Relaxed point defects in MgBeTe2 (I-42d)

Each is one defect in a periodic cell, named by the atoms that it adds and removes. Nearby atoms may have rearranged, and its site needn't be the most stable one. Unless it was free, the lattice is the bulk crystal's, which may come from another functional.

One interstitial H atom (Be12HMg12Te24, charge +1), loosely relaxed in r2SCAN+rVV10:
49
Lattice="3.0641 -9.1923 -5.8439 3.0641 9.1923 -5.8439 9.1923 -3.0641 5.8439" pbc="T T T"
Mg 6.142 -3.055 -8.799
Mg 6.044 3.231 -8.68
Be 9.228 -0.126 -8.63
Te 4.563 -4.823 -7.321
Te 4.636 1.255 -7.329
Te 7.657 -1.342 -7.222
Be 6.349 -5.801 -6.106
Mg 9.246 -3.1 -5.783
Be 6.139 0.005 -5.826
Mg 9.201 3.077 -5.818
H 5.719 -7.326 -5.334
Te 13.486 -4.626 -4.369
Te 4.857 -1.503 -4.374
Te 11.014 -1.515 -4.374
Te 7.402 1.539 -4.382
Te 4.868 4.601 -4.405
Te 7.391 -4.596 -4.329
Te 4.635 -7.894 -4.128
Mg 3.038 0.024 -2.953
Be 6.162 3.1 -2.96
Mg 9.212 -6.159 -2.902
Be 12.256 -3.057 -2.929
Be 6.115 -3.014 -2.913
Mg 9.206 0.016 -2.923
Te 10.731 -10.435 -1.467
Te 10.71 -4.306 -1.476
Te 1.553 -1.784 -1.473
Te 7.658 -1.77 -1.468
Te 4.612 1.812 -1.495
Te 10.741 1.812 -1.47
Te 7.669 4.332 -1.465
Te 7.653 -7.928 -1.437
Te 4.627 -4.287 -1.43
Mg 12.133 6.025 -0.086
Be 9.199 -9.188 0.003
Mg 12.247 -6.067 0.006
Be 3.064 -3.043 0.009
Be 9.181 -3.048 -0.016
Mg 6.131 0.006 0.014
Mg 12.272 0 -0.034
Be 9.188 3.044 -0.019
Te 10.443 -7.611 1.435
Te 10.463 -1.513 1.428
Te 7.926 -4.563 1.459
Te 4.324 -1.513 1.471
Te 7.926 1.529 1.454
Be 9.182 -6.096 2.912
Mg 6.127 -3.049 2.922
Be 9.193 -0.015 2.885

One interstitial H atom (Be24HMg24Te48, charge -1), relaxed in r2SCAN+rVV10:
97
Lattice="-9.1923 -9.1923 -5.8439 9.1923 -9.1923 -5.8439 6.1282 -6.1282 11.6879" pbc="T T T"
Te 1.784 -16.961 -10.236
Mg 0.13 -15.149 -8.945
Te 1.536 -19.649 -7.299
Te -4.608 -13.506 -7.281
Te 1.56 -13.47 -7.226
Be 0 -18.341 -5.871
Mg -3.028 -15.316 -5.87
Mg 3.065 -15.309 -5.828
Be 6.141 -12.258 -5.807
Be -6.137 -12.235 -5.834
Be -0.007 -12.239 -5.813
Mg 3.038 -9.157 -5.82
Te 4.838 -19.911 -4.41
Te 1.286 -16.858 -4.366
Te -1.258 -13.786 -4.361
Te 4.878 -13.803 -4.352
Te -4.835 -10.721 -4.386
Te 1.257 -10.702 -4.355
Te 7.405 -10.72 -4.363
Te -1.281 -7.656 -4.386
Te 4.853 -7.649 -4.371
Mg -3.105 -6.126 -2.952
Mg 3.108 -18.361 -2.88
Be 6.128 -15.359 -2.882
Be 0.023 -15.316 -2.915
Mg -3.057 -12.25 -2.916
Mg 9.202 -12.252 -2.913
Mg 3.079 -12.241 -2.915
Be -6.106 -9.212 -2.91
Be -0.008 -9.165 -2.91
Be 6.174 -9.143 -2.91
Mg 3.067 -6.107 -2.913
Te 4.585 -22.69 -1.46
Te -1.525 -16.588 -1.47
Te 1.559 -14.057 -1.454
Te 7.682 -14.067 -1.465
Te 4.624 -10.427 -1.478
Te -4.598 -7.919 -1.455
Te 1.537 -7.911 -1.452
Te 7.737 -7.833 -1.522
Te -1.553 -4.328 -1.473
Te 4.683 -16.663 -1.377
Te -1.52 -10.456 -1.448
Mg 0.007 -18.37 0.009
Be 3.107 -15.351 -0.012
Be 9.196 -15.324 0.014
Mg 0.013 -12.267 0.019
Mg 6.148 -12.25 -0.032
Be -3.065 -9.191 -0.002
Be 3.082 -9.186 -0.006
Mg -0.013 -6.116 -0.004
Mg 6.254 -18.583 0.148
Be 8.293 -20.806 0.671
H 7.318 -20.073 1.393
Te 4.369 -13.79 1.411
Te 1.84 -10.734 1.444
Te 7.925 -10.698 1.434
Te 4.203 -19.903 1.47
Te 1.781 -16.82 1.461
Te 7.952 -16.828 1.503
Te -1.807 -13.811 1.454
Te 10.459 -13.782 1.466
Te -1.794 -7.661 1.457
Te 4.344 -7.641 1.45
Te 1.794 -4.59 1.46
Be 3.019 -18.349 2.935
Mg 6.113 -15.322 2.915
Mg 12.263 -15.312 2.926
Be -3.096 -12.263 2.877
Be 3.082 -12.321 2.912
Be 9.177 -12.238 2.905
Mg 0.04 -9.189 2.888
Mg 6.122 -9.193 2.925
Be 3.066 -6.127 2.918
Be 9.231 -18.303 3.021
Mg 0.07 -15.234 2.984
Te -1.527 -10.99 4.235
Te 4.598 -17.124 4.389
Te 7.644 -13.506 4.373
Te 1.56 -13.442 4.389
Te 4.589 -10.991 4.378
Te 10.703 -10.975 4.359
Te 1.538 -7.396 4.385
Te 4.6 -4.869 4.38
Te 10.754 -17.059 4.463
Mg 3.032 -15.266 5.754
Be 6.116 -12.245 5.847
Be 12.207 -12.246 5.832
Mg 3.014 -9.236 5.849
Be 6.129 -6.144 5.838
Mg 3.057 -3.07 5.833
Te 7.393 -10.716 7.305
Te 4.839 -7.678 7.29
Te 1.195 -10.666 7.382
Be 6.127 -9.184 8.767
Te 7.666 -7.912 10.206
Mg 6.103 -6.137 11.659

One interstitial H atom (Be24HMg24Te48, atomic moments summing to 0.6 μB), relaxed in r2SCAN+rVV10:
97
Lattice="-9.1923 -9.1923 -5.8439 9.1923 -9.1923 -5.8439 6.1282 -6.1282 11.6879" pbc="T T T"
Te 1.452 -17.163 -9.854
Mg -0.116 -15.274 -8.628
Te -4.601 -13.521 -7.306
Te 1.537 -13.511 -7.289
Te 1.517 -19.773 -7.174
Mg 9.104 -9.287 -5.856
Mg 3.044 -15.35 -5.843
Be 6.101 -12.304 -5.831
Be -0.006 -12.246 -5.836
Mg 3.068 -9.205 -5.829
Te 4.866 -19.926 -4.375
Te 1.25 -16.868 -4.373
Te -1.268 -13.787 -4.381
Te 4.838 -13.83 -4.375
Te 7.346 -10.785 -4.357
Te -4.885 -10.712 -4.383
Te 1.257 -10.724 -4.372
Te -1.275 -7.663 -4.385
Te 4.872 -7.668 -4.378
Mg 3.055 -18.403 -2.923
Be -0.004 -15.323 -2.919
Be 6.124 -15.345 -2.919
Mg 3.056 -12.27 -2.927
Mg 9.195 -12.279 -2.914
Mg -3.074 -12.247 -2.933
Be -0.007 -9.189 -2.922
Be 6.117 -9.21 -2.91
Mg -3.079 -6.155 -2.92
Mg 3.067 -6.129 -2.929
Be -6.165 -9.331 -2.79
Te 4.619 -22.714 -1.453
Te -1.53 -16.592 -1.463
Te 4.594 -16.616 -1.463
Te 1.531 -14.064 -1.461
Te 7.671 -14.087 -1.471
Te -1.537 -10.459 -1.463
Te 4.581 -10.469 -1.468
Te -4.62 -7.959 -1.453
Te 1.53 -7.921 -1.47
Te -1.544 -4.338 -1.466
Te 7.601 -7.968 -1.382
Mg 6.135 -18.399 0.005
Be 3.071 -15.33 -0.013
Be 9.187 -15.347 0.009
Mg 0.006 -12.257 -0.009
Mg 6.157 -12.258 -0.039
Be -3.068 -9.201 0.001
Be 3.059 -9.189 -0.016
Be 9.175 -9.229 0.046
Mg 0.001 -6.121 -0.013
Mg 6.094 -6.125 0.036
Be 3.06 -3.064 0.002
Te -1.797 -13.788 1.446
Te 4.379 -13.8 1.405
Te 1.815 -10.726 1.435
Te -1.803 -7.65 1.434
Te 4.317 -19.914 1.466
Te 7.916 -16.867 1.47
Te 1.798 -16.847 1.458
Te 10.442 -13.847 1.512
Te 7.916 -10.756 1.494
Te 4.304 -7.666 1.471
Te 1.798 -4.6 1.456
Be 3.144 -12.251 2.839
Be 3.055 -18.374 2.926
Be 9.192 -18.389 2.916
Mg -0.001 -15.306 2.912
Mg 6.126 -15.326 2.928
Be -3.048 -12.258 2.912
Be 9.186 -12.285 2.946
Mg 0.014 -9.166 2.872
Mg 6.125 -9.187 2.92
Be 3.049 -6.135 2.93
Mg 12.266 -15.348 2.958
Te 1.623 -13.5 4.261
Te -1.526 -10.939 4.323
Te 4.581 -17.109 4.395
Te 10.717 -17.145 4.402
Te 7.655 -13.541 4.405
Te 4.607 -10.991 4.37
Te 10.725 -11.011 4.39
Te 1.53 -7.408 4.392
Te 4.6 -4.873 4.371
Be 0.207 -12.057 5.589
Mg 3.04 -15.293 5.838
Be 6.122 -12.259 5.844
Be 12.262 -12.269 5.849
Mg 3.084 -9.194 5.848
Mg 9.194 -9.199 5.845
Be 6.132 -6.132 5.834
Mg 3.087 -3.157 5.933
H -0.444 -13.106 6.296
Te 1.294 -10.708 7.303
Te 7.39 -10.727 7.305
Te 4.871 -7.654 7.303
Be 6.122 -9.195 8.764
Te 7.666 -7.927 10.219
